Relaxed structures from a DFT study of gaseous TaF(NH2); name: amidofluorotantalum

They can include metastable forms and fragments. An ion may have rearranged or come apart. Learned potentials proposed many of the starting structures.

The neutral form of TaF(NH2) (1 F, 2 H, 1 N and 1 Ta atoms, doublet), relaxed in ωB97X-D3(BJ):
5
pbc="F F F"
Ta 1.012 0.253 -0.377
F 2.571 -0.722 -0.751
N -0.827 0.112 0.251
H -1.434 -0.643 0.53
H -1.323 0.999 0.346

The cation of TaF(NH2) (1 F, 2 H, 1 N and 1 Ta atoms, charge +1, triplet), relaxed in ωB97X-D3(BJ):
5
pbc="F F F"
Ta 0.773 -0.267 -0.92
F 2.444 -0.276 -0.192
N -0.762 0.134 0.134
H -1.678 -0.296 0.002
H -0.777 0.705 0.975

The anion of TaF(NH2) (1 F, 2 H, 1 N and 1 Ta atoms, charge -1, triplet), relaxed in ωB97X-D3(BJ):
5
pbc="F F F"
Ta 1.01 -0.019 -0.368
F 2.814 -0.551 -0.832
N -0.907 0.113 0.297
H -1.513 -0.524 0.792
H -1.404 0.981 0.112
